Relaxed structures from a DFT study of Ru(cymene)(chd) adsorbed on Ru(0001) precovered with 10.1 H per nm²

They can include metastable forms and reference structures, such as a clean host or a free molecule. Learned potentials proposed many of the starting structures, and made any amorphous part.

A slab (C16H38Ru101), relaxed in rev-vdW-DF2 with the first 50 atoms held:
155
Lattice="13.5531 0 0 -6.7765 11.7373 0 0 0 27.5" pbc="T T F"
Ru 0 1.565 6
Ru 2.711 1.565 6
Ru 5.421 1.565 6
Ru 8.132 1.565 6
Ru 10.842 1.565 6
Ru -1.355 3.912 6
Ru 1.355 3.912 6
Ru 4.066 3.912 6
Ru 6.777 3.912 6
Ru 9.487 3.912 6
Ru -2.711 6.26 6
Ru 0 6.26 6
Ru 2.711 6.26 6
Ru 5.421 6.26 6
Ru 8.132 6.26 6
Ru -4.066 8.607 6
Ru -1.355 8.607 6
Ru 1.355 8.607 6
Ru 4.066 8.607 6
Ru 6.776 8.607 6
Ru -5.421 10.955 6
Ru -2.711 10.955 6
Ru 0 10.955 6
Ru 2.711 10.955 6
Ru 5.421 10.955 6
Ru 1.355 0.782 8.138
Ru 4.066 0.782 8.138
Ru 6.777 0.782 8.138
Ru 9.487 0.782 8.138
Ru 12.198 0.782 8.138
Ru 0 3.13 8.138
Ru 2.711 3.13 8.138
Ru 5.421 3.13 8.138
Ru 8.132 3.13 8.138
Ru 10.843 3.13 8.138
Ru -1.355 5.477 8.138
Ru 1.355 5.477 8.138
Ru 4.066 5.477 8.138
Ru 6.777 5.477 8.138
Ru 9.487 5.477 8.138
Ru -2.711 7.825 8.138
Ru 0 7.825 8.138
Ru 2.711 7.825 8.138
Ru 5.421 7.825 8.138
Ru 8.132 7.825 8.138
Ru -4.066 10.172 8.138
Ru -1.355 10.172 8.138
Ru 1.355 10.172 8.138
Ru 4.066 10.172 8.138
Ru 6.777 10.172 8.138
Ru -2.71 6.258 10.246
Ru 0.002 1.567 10.268
Ru 2.718 1.558 10.276
Ru 5.431 1.558 10.272
Ru 8.126 1.553 10.267
Ru 10.841 1.563 10.267
Ru -1.359 3.914 10.265
Ru 1.353 3.912 10.268
Ru 4.071 3.911 10.266
Ru 6.777 3.913 10.252
Ru 9.482 3.91 10.265
Ru -0.003 6.255 10.26
Ru 2.713 6.261 10.261
Ru 5.422 6.261 10.26
Ru 8.132 6.263 10.258
Ru -4.063 8.602 10.261
Ru -1.357 8.619 10.274
Ru 1.356 8.614 10.266
Ru 4.064 8.606 10.261
Ru 6.78 8.604 10.265
Ru -2.697 10.947 10.273
Ru -5.421 10.954 10.26
Ru 0.005 10.954 10.271
Ru 2.699 10.956 10.27
Ru 5.422 10.95 10.261
Ru 4.06 0.802 12.348
Ru 9.525 0.794 12.316
Ru 5.423 3.134 12.345
Ru 8.14 3.117 12.328
Ru 0.009 7.792 12.305
Ru 2.707 7.818 12.325
Ru 4.07 10.184 12.326
Ru 1.357 0.786 12.388
Ru 6.781 0.791 12.418
Ru 12.167 0.778 12.362
Ru -0.002 3.127 12.387
Ru 2.704 3.131 12.387
Ru 10.831 3.102 12.361
Ru -1.342 5.499 12.359
Ru 1.345 5.493 12.353
Ru 4.046 5.483 12.388
Ru 6.774 5.463 12.381
Ru 9.508 5.47 12.386
Ru -2.702 7.8 12.353
Ru 5.398 7.838 12.392
Ru 8.13 7.827 12.388
Ru -4.074 10.174 12.384
Ru -1.321 10.169 12.4
Ru 1.402 10.151 12.372
Ru 6.763 10.187 12.389
H 12.146 2.323 13.436
H 1.35 2.35 13.44
H 4.096 2.358 13.421
H 2.696 4.719 13.43
H 5.447 4.691 13.425
H 8.142 4.729 13.4
H 10.829 4.698 13.418
H -0.01 4.752 13.432
H -4.045 7.022 13.425
H 6.77 7.039 13.413
H 4.05 7.051 13.432
H -2.753 9.336 13.354
H -5.422 9.395 13.428
H 5.398 9.408 13.435
H -4.038 11.706 13.433
H 6.754 11.736 13.425
H 0.037 7.573 14.224
H 8.163 2.812 14.578
C 5.969 0.155 14.695
C 7.259 0.839 14.73
C 1.55 10.266 14.736
C -0.932 10.441 14.791
C 1.648 11.715 14.83
H 9.42 0.433 14.918
H 5.072 0.748 14.883
C 0.26 9.621 14.939
H 6.423 2.824 15.002
H 2.457 9.705 14.961
H 2.286 7.614 15.095
H -1.896 10.048 15.106
C 7.369 2.287 15.154
C 0.162 8.135 15.214
H -2.012 7.974 15.426
C 1.437 7.524 15.793
H 1.283 6.449 15.965
C -1.095 7.718 15.978
H -1.094 6.626 16.103
H 7.665 2.382 16.211
Ru 0.376 11.171 16.525
H 1.716 7.999 16.745
H -1.131 8.19 16.969
H 5.873 1.637 17.718
C 6.264 0.665 18.042
C 7.686 0.581 18.24
H 8.364 1.433 18.153
H 0.752 8.94 18.297
C 0.4 9.974 18.35
H 2.48 10.781 18.417
C 1.407 10.989 18.391
H -2.443 11.54 18.39
H -1.634 9.409 18.779
C -1.463 11.582 18.892
C -0.904 10.164 19.108
H 5.142 0.356 19.858
H -0.727 9.968 20.183

A slab (C16H38Ru101), relaxed in rev-vdW-DF2 with the first 50 atoms held:
155
Lattice="13.5531 0 0 -6.7765 11.7373 0 0 0 27.5" pbc="T T F"
Ru 0 1.565 6
Ru 2.711 1.565 6
Ru 5.421 1.565 6
Ru 8.132 1.565 6
Ru 10.842 1.565 6
Ru -1.355 3.912 6
Ru 1.355 3.912 6
Ru 4.066 3.912 6
Ru 6.777 3.912 6
Ru 9.487 3.912 6
Ru -2.711 6.26 6
Ru 0 6.26 6
Ru 2.711 6.26 6
Ru 5.421 6.26 6
Ru 8.132 6.26 6
Ru -4.066 8.607 6
Ru -1.355 8.607 6
Ru 1.355 8.607 6
Ru 4.066 8.607 6
Ru 6.776 8.607 6
Ru -5.421 10.955 6
Ru -2.711 10.955 6
Ru 0 10.955 6
Ru 2.711 10.955 6
Ru 5.421 10.955 6
Ru 1.355 0.782 8.138
Ru 4.066 0.782 8.138
Ru 6.777 0.782 8.138
Ru 9.487 0.782 8.138
Ru 12.198 0.782 8.138
Ru 0 3.13 8.138
Ru 2.711 3.13 8.138
Ru 5.421 3.13 8.138
Ru 8.132 3.13 8.138
Ru 10.843 3.13 8.138
Ru -1.355 5.477 8.138
Ru 1.355 5.477 8.138
Ru 4.066 5.477 8.138
Ru 6.777 5.477 8.138
Ru 9.487 5.477 8.138
Ru -2.711 7.825 8.138
Ru 0 7.825 8.138
Ru 2.711 7.825 8.138
Ru 5.421 7.825 8.138
Ru 8.132 7.825 8.138
Ru -4.066 10.172 8.138
Ru -1.355 10.172 8.138
Ru 1.355 10.172 8.138
Ru 4.066 10.172 8.138
Ru 6.777 10.172 8.138
Ru -2.71 6.258 10.246
Ru 0.002 1.567 10.268
Ru 2.718 1.558 10.276
Ru 5.432 1.559 10.272
Ru 8.127 1.553 10.265
Ru 10.841 1.563 10.267
Ru -1.359 3.914 10.265
Ru 1.353 3.912 10.268
Ru 4.071 3.911 10.266
Ru 6.777 3.913 10.253
Ru 9.483 3.911 10.265
Ru -0.003 6.255 10.26
Ru 2.713 6.262 10.262
Ru 5.422 6.261 10.26
Ru 8.132 6.263 10.258
Ru -4.063 8.602 10.261
Ru -1.357 8.619 10.273
Ru 1.355 8.614 10.266
Ru 4.064 8.606 10.26
Ru 6.78 8.604 10.265
Ru -2.697 10.948 10.273
Ru -5.421 10.954 10.26
Ru 0.005 10.955 10.272
Ru 2.699 10.956 10.269
Ru 5.423 10.95 10.261
Ru 4.06 0.803 12.347
Ru 9.526 0.792 12.314
Ru 5.422 3.135 12.346
Ru 8.14 3.117 12.329
Ru 0.007 7.792 12.306
Ru 2.705 7.818 12.326
Ru 4.07 10.183 12.325
Ru 1.357 0.786 12.388
Ru 6.781 0.79 12.424
Ru 12.168 0.779 12.361
Ru -0.002 3.128 12.387
Ru 2.704 3.131 12.387
Ru 10.832 3.102 12.36
Ru -1.342 5.498 12.359
Ru 1.345 5.494 12.354
Ru 4.045 5.483 12.389
Ru 6.773 5.463 12.382
Ru 9.508 5.471 12.386
Ru -2.703 7.801 12.352
Ru 5.397 7.838 12.392
Ru 8.129 7.827 12.388
Ru 1.401 10.149 12.371
Ru -4.074 10.174 12.384
Ru -1.323 10.171 12.399
Ru 6.762 10.187 12.389
H 12.145 2.323 13.436
H 1.35 2.351 13.44
H 4.096 2.359 13.421
H 2.696 4.718 13.43
H 5.449 4.689 13.427
H 8.141 4.734 13.398
H 10.828 4.698 13.418
H -0.011 4.752 13.432
H -4.045 7.023 13.425
H 6.769 7.04 13.414
H 4.047 7.052 13.434
H -2.749 9.336 13.355
H -5.422 9.396 13.428
H 5.397 9.408 13.435
H -4.037 11.706 13.434
H 6.754 11.736 13.425
H -0.062 7.591 14.233
H 8.265 2.796 14.535
C 6.007 0.199 14.685
C 7.32 0.841 14.718
C 1.536 10.234 14.731
C -0.94 10.488 14.79
C 1.682 11.68 14.819
H 9.469 0.364 14.909
H 5.132 0.819 14.883
C 0.226 9.632 14.94
H 6.539 2.842 15.022
H 2.424 9.645 14.96
C 7.478 2.286 15.137
H 2.191 7.562 15.113
H -1.916 10.129 15.106
C 0.084 8.151 15.222
H -2.095 8.054 15.426
C 1.338 7.505 15.808
H 1.149 6.436 15.987
C -1.187 7.779 15.985
H -1.219 6.688 16.124
H 7.818 2.373 16.181
Ru 0.396 11.186 16.517
H 1.629 7.976 16.758
H -1.214 8.264 16.97
H 5.988 1.708 17.703
C 6.339 0.722 18.03
H 8.468 1.405 18.132
C 7.757 0.581 18.225
H 0.686 8.951 18.301
C 0.378 9.999 18.35
H 2.489 10.72 18.402
C 1.426 10.972 18.379
H -2.398 11.669 18.375
H -1.672 9.515 18.804
C -1.42 11.682 18.883
C -0.912 10.248 19.115
H 5.196 0.47 19.843
H -0.733 10.062 20.19

A slab (C16H38Ru101), relaxed in rev-vdW-DF2 with the first 50 atoms held:
155
Lattice="13.5531 0 0 -6.7765 11.7373 0 0 0 27.5" pbc="T T F"
Ru 0 1.565 6
Ru 2.711 1.565 6
Ru 5.421 1.565 6
Ru 8.132 1.565 6
Ru 10.842 1.565 6
Ru -1.355 3.912 6
Ru 1.355 3.912 6
Ru 4.066 3.912 6
Ru 6.777 3.912 6
Ru 9.487 3.912 6
Ru -2.711 6.26 6
Ru 0 6.26 6
Ru 2.711 6.26 6
Ru 5.421 6.26 6
Ru 8.132 6.26 6
Ru -4.066 8.607 6
Ru -1.355 8.607 6
Ru 1.355 8.607 6
Ru 4.066 8.607 6
Ru 6.776 8.607 6
Ru -5.421 10.955 6
Ru -2.711 10.955 6
Ru 0 10.955 6
Ru 2.711 10.955 6
Ru 5.421 10.955 6
Ru 1.355 0.782 8.138
Ru 4.066 0.782 8.138
Ru 6.777 0.782 8.138
Ru 9.487 0.782 8.138
Ru 12.198 0.782 8.138
Ru 0 3.13 8.138
Ru 2.711 3.13 8.138
Ru 5.421 3.13 8.138
Ru 8.132 3.13 8.138
Ru 10.843 3.13 8.138
Ru -1.355 5.477 8.138
Ru 1.355 5.477 8.138
Ru 4.066 5.477 8.138
Ru 6.777 5.477 8.138
Ru 9.487 5.477 8.138
Ru -2.711 7.825 8.138
Ru 0 7.825 8.138
Ru 2.711 7.825 8.138
Ru 5.421 7.825 8.138
Ru 8.132 7.825 8.138
Ru -4.066 10.172 8.138
Ru -1.355 10.172 8.138
Ru 1.355 10.172 8.138
Ru 4.066 10.172 8.138
Ru 6.777 10.172 8.138
Ru 0.002 10.951 10.248
Ru 0.013 1.553 10.281
Ru 2.713 1.566 10.267
Ru 5.414 1.563 10.264
Ru 8.133 1.563 10.263
Ru 10.84 1.562 10.252
Ru -1.355 3.908 10.264
Ru 1.369 3.904 10.273
Ru 4.066 3.905 10.265
Ru 6.775 3.908 10.271
Ru 9.49 3.909 10.267
Ru -2.707 6.254 10.265
Ru 0.007 6.258 10.263
Ru 2.707 6.26 10.258
Ru 5.42 6.261 10.263
Ru 8.14 6.259 10.262
Ru -4.064 8.611 10.275
Ru -1.352 8.604 10.268
Ru 1.357 8.609 10.264
Ru 4.068 8.607 10.264
Ru 6.776 8.604 10.259
Ru -5.418 10.963 10.275
Ru -2.712 10.961 10.269
Ru 2.714 10.951 10.253
Ru 5.42 10.958 10.261
Ru 6.791 0.78 12.314
Ru -0.02 3.148 12.315
Ru 5.453 3.132 12.329
Ru 1.356 5.468 12.329
Ru 4.056 5.487 12.344
Ru -4.049 10.155 12.349
Ru -1.333 10.173 12.34
Ru 1.369 0.801 12.409
Ru 4.081 0.775 12.395
Ru 9.473 0.788 12.359
Ru 12.178 0.804 12.352
Ru 8.119 3.105 12.363
Ru 10.873 3.123 12.36
Ru 2.712 3.162 12.38
Ru -1.339 5.456 12.358
Ru 6.787 5.463 12.382
Ru 9.493 5.471 12.388
Ru -2.709 7.812 12.389
Ru 0.002 7.797 12.391
Ru 2.71 7.802 12.39
Ru 5.428 7.827 12.385
Ru 8.137 7.822 12.388
Ru 1.343 10.199 12.354
Ru 4.047 10.178 12.389
Ru 6.775 10.16 12.379
H 6.705 11.726 13.346
H 10.813 0.011 13.421
H 9.462 2.314 13.424
H -2.666 4.655 13.432
H 5.423 4.728 13.392
H 8.114 4.671 13.426
H -4.067 7.042 13.437
H -1.342 7.022 13.432
H 1.356 7.023 13.438
H 4.05 7.031 13.433
H 6.785 7.038 13.426
H -5.43 9.421 13.43
H -2.676 9.4 13.407
H 0.007 9.434 13.42
H 2.7 9.409 13.412
H 5.416 9.393 13.427
H -0.234 3.188 14.278
H 6.472 0.9 14.491
C 3.077 0.296 14.725
C 4.295 1.09 14.701
C 4.089 2.53 14.669
C 2.768 3.153 14.697
C 1.748 0.893 14.814
H 4.964 3.173 14.806
H 2.746 4.216 14.939
H -3.617 10.96 14.908
C 1.604 2.329 15.028
H 0.95 0.229 15.136
C 5.633 0.523 15.129
H -1.143 11.164 15.074
C 0.254 2.956 15.287
H 12.603 1.125 15.354
H 0.908 5.049 15.402
C -0.75 2.022 15.959
C 0.319 4.318 15.976
H 11.844 2.545 16.082
H -0.697 4.728 16.065
H 5.896 0.832 16.153
Ru 3.039 1.729 16.505
H -0.392 1.708 16.951
H 0.75 4.226 16.984
H 4.752 3.58 17.813
H -4.32 11.134 17.984
C 2.981 0.345 18.144
C 4.238 2.643 18.055
H -1.829 11.227 18.126
H 6.069 1.519 18.229
C 2.163 1.488 18.441
C 2.844 2.74 18.379
H 2.31 3.687 18.471
H 1.082 1.433 18.585
C 4.378 0.219 18.725
C 5.092 1.585 18.734
H -2.456 11.531 19.744
H 5.313 1.907 19.768

A slab (C16H38Ru101), relaxed in rev-vdW-DF2 with the first 50 atoms held:
155
Lattice="13.5531 0 0 -6.7765 11.7373 0 0 0 27.5" pbc="T T F"
Ru 0 1.565 6
Ru 2.711 1.565 6
Ru 5.421 1.565 6
Ru 8.132 1.565 6
Ru 10.842 1.565 6
Ru -1.355 3.912 6
Ru 1.355 3.912 6
Ru 4.066 3.912 6
Ru 6.777 3.912 6
Ru 9.487 3.912 6
Ru -2.711 6.26 6
Ru 0 6.26 6
Ru 2.711 6.26 6
Ru 5.421 6.26 6
Ru 8.132 6.26 6
Ru -4.066 8.607 6
Ru -1.355 8.607 6
Ru 1.355 8.607 6
Ru 4.066 8.607 6
Ru 6.776 8.607 6
Ru -5.421 10.955 6
Ru -2.711 10.955 6
Ru 0 10.955 6
Ru 2.711 10.955 6
Ru 5.421 10.955 6
Ru 1.355 0.782 8.138
Ru 4.066 0.782 8.138
Ru 6.777 0.782 8.138
Ru 9.487 0.782 8.138
Ru 12.198 0.782 8.138
Ru 0 3.13 8.138
Ru 2.711 3.13 8.138
Ru 5.421 3.13 8.138
Ru 8.132 3.13 8.138
Ru 10.843 3.13 8.138
Ru -1.355 5.477 8.138
Ru 1.355 5.477 8.138
Ru 4.066 5.477 8.138
Ru 6.777 5.477 8.138
Ru 9.487 5.477 8.138
Ru -2.711 7.825 8.138
Ru 0 7.825 8.138
Ru 2.711 7.825 8.138
Ru 5.421 7.825 8.138
Ru 8.132 7.825 8.138
Ru -4.066 10.172 8.138
Ru -1.355 10.172 8.138
Ru 1.355 10.172 8.138
Ru 4.066 10.172 8.138
Ru 6.777 10.172 8.138
Ru 0.001 1.567 10.264
Ru 2.714 1.562 10.274
Ru 5.425 1.56 10.264
Ru 8.129 1.561 10.261
Ru 10.841 1.562 10.276
Ru -1.357 3.914 10.268
Ru 1.36 3.911 10.268
Ru 4.069 3.911 10.268
Ru 6.777 3.915 10.255
Ru 9.488 3.912 10.268
Ru -2.71 6.259 10.252
Ru -0.001 6.256 10.256
Ru 2.715 6.264 10.262
Ru 5.421 6.259 10.261
Ru 8.133 6.264 10.264
Ru -4.06 8.603 10.259
Ru -1.355 8.616 10.267
Ru 1.355 8.616 10.268
Ru 4.063 8.605 10.26
Ru 6.778 8.609 10.265
Ru -2.703 10.948 10.273
Ru -5.416 10.957 10.253
Ru 0.006 10.954 10.267
Ru 2.707 10.951 10.267
Ru 5.423 10.951 10.266
Ru 6.769 0.781 12.331
Ru 0.009 7.813 12.318
Ru 2.692 7.838 12.336
Ru 6.803 10.189 12.344
Ru 1.337 0.754 12.366
Ru 4.093 0.781 12.362
Ru 9.471 0.778 12.354
Ru 12.219 0.767 12.365
Ru 0.003 3.108 12.39
Ru 2.714 3.128 12.393
Ru 5.439 3.105 12.36
Ru 8.118 3.108 12.355
Ru 10.848 3.126 12.393
Ru -1.341 5.502 12.357
Ru 1.347 5.496 12.355
Ru 4.043 5.489 12.392
Ru 6.779 5.457 12.383
Ru 9.506 5.488 12.39
Ru -2.702 7.827 12.359
Ru 5.426 7.846 12.393
Ru 8.129 7.851 12.366
Ru -4.092 10.171 12.365
Ru -1.332 10.181 12.357
Ru 1.361 10.162 12.359
Ru 4.068 10.18 12.361
H -1.341 2.335 13.437
H 1.346 2.333 13.427
H 4.114 2.324 13.436
H 9.45 2.33 13.422
H -2.706 4.722 13.427
H 2.701 4.721 13.431
H 5.432 4.691 13.412
H 8.126 4.695 13.412
H 0.001 4.753 13.424
H -4.048 7.058 13.422
H 4.056 7.062 13.418
H 6.772 7.059 13.415
H -2.722 9.364 13.391
H 5.422 9.394 13.424
H -4.077 11.697 13.423
H 4.049 11.7 13.42
H -0.035 7.725 14.322
H 6.944 2.773 14.825
H 2.245 7.629 15.204
H 2.334 9.71 15.214
C 1.393 10.258 15.232
H 9.196 0.439 15.407
C 0.101 8.044 15.412
C 0.15 9.556 15.4
C 1.446 11.68 15.402
C 5.791 0.023 15.536
C 7.032 0.729 15.523
C -1.054 10.339 15.464
H -2.063 7.765 15.643
H -2.023 9.857 15.57
H 4.865 0.586 15.677
C 7.085 2.209 15.766
H 1.284 6.282 15.823
C 1.398 7.376 15.86
H -1.079 6.358 16.065
C -1.12 7.456 16.118
H 8.057 2.506 16.186
H 6.288 2.524 16.456
H 1.656 7.669 16.889
Ru 0.315 10.939 17.136
H -1.14 7.76 17.175
H 5.84 1.246 18.625
H 0.817 8.553 18.671
C 6.262 0.255 18.827
C 0.449 9.569 18.845
C 7.694 0.186 18.935
H 8.347 1.061 18.898
H 2.516 10.405 18.89
C 1.442 10.596 18.936
H -2.411 11.072 19.212
H -1.553 8.926 19.298
C -1.4 11.076 19.649
C -0.818 9.652 19.68
H -0.593 9.342 20.718
H -1.509 11.482 20.672

A slab (C16H38Ru101), relaxed in rev-vdW-DF2 with the first 50 atoms held:
155
Lattice="13.5531 0 0 -6.7765 11.7373 0 0 0 27.5" pbc="T T F"
Ru 0 1.565 6
Ru 2.711 1.565 6
Ru 5.421 1.565 6
Ru 8.132 1.565 6
Ru 10.842 1.565 6
Ru -1.355 3.912 6
Ru 1.355 3.912 6
Ru 4.066 3.912 6
Ru 6.777 3.912 6
Ru 9.487 3.912 6
Ru -2.711 6.26 6
Ru 0 6.26 6
Ru 2.711 6.26 6
Ru 5.421 6.26 6
Ru 8.132 6.26 6
Ru -4.066 8.607 6
Ru -1.355 8.607 6
Ru 1.355 8.607 6
Ru 4.066 8.607 6
Ru 6.776 8.607 6
Ru -5.421 10.955 6
Ru -2.711 10.955 6
Ru 0 10.955 6
Ru 2.711 10.955 6
Ru 5.421 10.955 6
Ru 1.355 0.782 8.138
Ru 4.066 0.782 8.138
Ru 6.777 0.782 8.138
Ru 9.487 0.782 8.138
Ru 12.198 0.782 8.138
Ru 0 3.13 8.138
Ru 2.711 3.13 8.138
Ru 5.421 3.13 8.138
Ru 8.132 3.13 8.138
Ru 10.843 3.13 8.138
Ru -1.355 5.477 8.138
Ru 1.355 5.477 8.138
Ru 4.066 5.477 8.138
Ru 6.777 5.477 8.138
Ru 9.487 5.477 8.138
Ru -2.711 7.825 8.138
Ru 0 7.825 8.138
Ru 2.711 7.825 8.138
Ru 5.421 7.825 8.138
Ru 8.132 7.825 8.138
Ru -4.066 10.172 8.138
Ru -1.355 10.172 8.138
Ru 1.355 10.172 8.138
Ru 4.066 10.172 8.138
Ru 6.777 10.172 8.138
Ru -0.005 1.57 10.255
Ru 2.71 1.561 10.258
Ru 5.423 1.564 10.266
Ru 8.136 1.567 10.262
Ru 10.845 1.559 10.269
Ru -1.352 3.912 10.263
Ru 1.365 3.91 10.253
Ru 4.064 3.914 10.272
Ru 6.775 3.912 10.269
Ru 9.491 3.911 10.263
Ru -2.711 6.256 10.271
Ru -0.002 6.26 10.26
Ru 2.709 6.26 10.265
Ru 5.425 6.254 10.26
Ru 8.136 6.261 10.259
Ru -4.065 8.607 10.268
Ru -1.356 8.606 10.266
Ru 1.361 8.607 10.269
Ru 4.071 8.603 10.26
Ru 6.77 8.608 10.263
Ru -0.001 10.95 10.258
Ru -5.419 10.957 10.257
Ru -2.712 10.959 10.272
Ru 2.715 10.954 10.258
Ru 5.429 10.952 10.262
Ru 1.34 0.783 12.338
Ru 0.022 3.131 12.339
Ru 2.71 3.106 12.344
Ru 6.796 5.489 12.344
Ru 5.435 7.804 12.346
Ru 8.107 7.822 12.342
Ru 6.808 10.16 12.344
Ru 4.046 0.823 12.368
Ru 6.79 0.776 12.365
Ru 9.46 0.77 12.366
Ru 12.242 0.779 12.365
Ru 5.416 3.133 12.37
Ru 8.13 3.131 12.365
Ru 10.852 3.147 12.397
Ru -1.335 5.467 12.366
Ru 1.348 5.452 12.363
Ru 4.079 5.497 12.37
Ru 9.446 5.475 12.368
Ru -2.731 7.832 12.396
Ru 0.005 7.801 12.392
Ru 2.738 7.81 12.364
Ru -4.097 10.171 12.366
Ru -1.341 10.181 12.386
Ru 1.357 10.198 12.362
Ru 4.072 10.17 12.391
H 2.662 0.033 13.425
H 5.419 0.02 13.404
H -1.312 2.345 13.422
H 6.773 2.342 13.423
H 9.486 2.36 13.418
H 2.688 4.675 13.412
H 5.422 4.725 13.422
H 10.839 4.677 13.425
H -1.345 7.032 13.428
H 1.365 7.007 13.409
H 9.441 7.043 13.429
H -2.73 9.388 13.415
H 0.008 9.409 13.415
H 2.728 9.413 13.414
H 5.438 9.383 13.416
H 4.086 11.721 13.401
H 2.531 11.617 15.123
H 0.077 11.363 15.229
H 0.286 8.114 15.369
H 2.819 8.143 15.353
H -1.939 10.423 15.522
H 4.9 1.238 16.042
C 2.043 11.588 16.101
C 0.635 11.444 16.164
C 0.814 7.976 16.32
C 2.242 8.041 16.277
H 4.718 11.285 16.3
C -2.18 10.26 16.584
H -3.277 10.268 16.671
H 0.233 6.005 16.941
H -1.811 9.264 16.864
C 4.654 0.996 17.089
H 11.382 1.102 17.15
C 11.101 0.037 17.202
H 3.559 1.013 17.188
C 0.141 7.044 17.311
H -0.939 7.256 17.347
Ru 1.552 9.777 17.327
C 2.831 11.631 17.284
C -0.055 11.387 17.413
C -1.568 11.349 17.47
C 2.872 8.108 17.559
H 5.073 1.789 17.727
H 3.949 8.266 17.653
H 4.817 11.338 18.082
H -1.847 11.139 18.518
C 2.152 11.54 18.532
C 0.73 11.432 18.593
C 0.773 7.186 18.709
C 1.97 8.118 18.672
H 1.085 6.198 19.1
H 0.036 7.579 19.427
H 2.731 11.523 19.457
H 2.403 8.357 19.65
H 0.24 11.345 19.565

A slab (C16H38Ru101), relaxed in rev-vdW-DF2 with the first 50 atoms held:
155
Lattice="13.5531 0 0 -6.7765 11.7373 0 0 0 27.5" pbc="T T F"
Ru 0 1.565 6
Ru 2.711 1.565 6
Ru 5.421 1.565 6
Ru 8.132 1.565 6
Ru 10.842 1.565 6
Ru -1.355 3.912 6
Ru 1.355 3.912 6
Ru 4.066 3.912 6
Ru 6.776 3.912 6
Ru 9.487 3.912 6
Ru -2.711 6.26 6
Ru 0 6.26 6
Ru 2.711 6.26 6
Ru 5.421 6.26 6
Ru 8.132 6.26 6
Ru -4.066 8.607 6
Ru -1.355 8.607 6
Ru 1.355 8.607 6
Ru 4.066 8.607 6
Ru 6.776 8.607 6
Ru -5.421 10.955 6
Ru -2.711 10.955 6
Ru 0 10.955 6
Ru 2.711 10.955 6
Ru 5.421 10.955 6
Ru 1.355 0.782 8.138
Ru 4.066 0.782 8.138
Ru 6.776 0.782 8.138
Ru 9.487 0.782 8.138
Ru 12.198 0.782 8.138
Ru 0 3.13 8.138
Ru 2.711 3.13 8.138
Ru 5.421 3.13 8.138
Ru 8.132 3.13 8.138
Ru 10.842 3.13 8.138
Ru -1.355 5.477 8.138
Ru 1.355 5.477 8.138
Ru 4.066 5.477 8.138
Ru 6.776 5.477 8.138
Ru 9.487 5.477 8.138
Ru -2.711 7.825 8.138
Ru 0 7.825 8.138
Ru 2.711 7.825 8.138
Ru 5.421 7.825 8.138
Ru 8.132 7.825 8.138
Ru -4.066 10.172 8.138
Ru -1.355 10.172 8.138
Ru 1.355 10.172 8.138
Ru 4.066 10.172 8.138
Ru 6.776 10.172 8.138
Ru -0.005 1.569 10.256
Ru 2.71 1.561 10.258
Ru 5.423 1.564 10.266
Ru 8.136 1.567 10.261
Ru 10.845 1.558 10.27
Ru -1.352 3.912 10.263
Ru 1.365 3.909 10.253
Ru 4.064 3.914 10.272
Ru 6.775 3.912 10.269
Ru 9.491 3.911 10.263
Ru -2.711 6.256 10.272
Ru -0.002 6.26 10.259
Ru 2.709 6.26 10.264
Ru 5.425 6.254 10.26
Ru 8.136 6.261 10.259
Ru -4.066 8.607 10.268
Ru -1.356 8.606 10.265
Ru 1.361 8.607 10.269
Ru 4.072 8.603 10.261
Ru 6.77 8.608 10.263
Ru 0 10.95 10.258
Ru -5.419 10.956 10.258
Ru -2.712 10.958 10.273
Ru 2.715 10.954 10.258
Ru 5.429 10.951 10.262
Ru 1.34 0.784 12.338
Ru 0.022 3.131 12.34
Ru 2.71 3.106 12.344
Ru 6.796 5.489 12.344
Ru 5.435 7.804 12.346
Ru 8.107 7.822 12.343
Ru 6.808 10.159 12.345
Ru 4.046 0.823 12.369
Ru 6.789 0.778 12.363
Ru 9.461 0.771 12.364
Ru 12.24 0.778 12.365
Ru 5.416 3.132 12.369
Ru 8.13 3.131 12.364
Ru 10.852 3.147 12.396
Ru -1.336 5.467 12.365
Ru 1.348 5.45 12.362
Ru 4.079 5.497 12.37
Ru 9.446 5.476 12.369
Ru -2.731 7.832 12.395
Ru 0.004 7.801 12.39
Ru 2.738 7.81 12.365
Ru -4.096 10.171 12.367
Ru -1.34 10.181 12.387
Ru 1.357 10.195 12.362
Ru 4.071 10.171 12.393
H 2.662 0.032 13.426
H 5.422 0.02 13.405
H -1.312 2.345 13.422
H 6.773 2.343 13.422
H 9.485 2.357 13.419
H 2.687 4.674 13.412
H 5.422 4.726 13.422
H 10.839 4.676 13.425
H -1.347 7.032 13.426
H 1.365 7.008 13.405
H 9.441 7.044 13.43
H -2.725 9.391 13.415
H 0.009 9.4 13.417
H 2.732 9.409 13.416
H 5.438 9.384 13.415
H 4.073 11.719 13.407
H 1.404 11.485 14.968
H 2.614 8.11 15.337
H 0.134 7.637 15.417
H -0.895 10.674 15.383
H -2.923 9.889 15.808
H 3.756 11.626 15.905
C 1.052 11.381 16.001
C -0.267 10.925 16.24
C 2.087 7.934 16.28
C 0.693 7.625 16.36
H -2.128 8.525 16.632
H 10.159 1.445 16.669
C 10.13 0.353 16.817
C -2.785 9.394 16.782
H 3.701 0.424 16.948
H 0.403 5.61 17.05
H -3.774 9.033 17.101
C 1.947 11.632 17.078
Ru 1.115 9.55 17.309
C 0.194 6.639 17.4
H -0.902 6.715 17.481
C 2.726 8.156 17.539
H 3.76 8.504 17.598
C -0.777 10.755 17.564
H 10.793 0.107 17.658
C -2.214 10.359 17.825
C -3.081 11.628 17.913
H -4.123 11.367 18.149
C 1.451 11.459 18.403
C 0.113 11.028 18.637
H 4.065 0.58 18.685
C 1.862 8.036 18.677
C 0.858 6.9 18.767
H -2.233 9.858 18.81
H 1.365 5.988 19.136
H 2.123 11.608 19.25
H 0.097 7.154 19.522
H 2.267 8.375 19.637
H -0.224 10.863 19.663
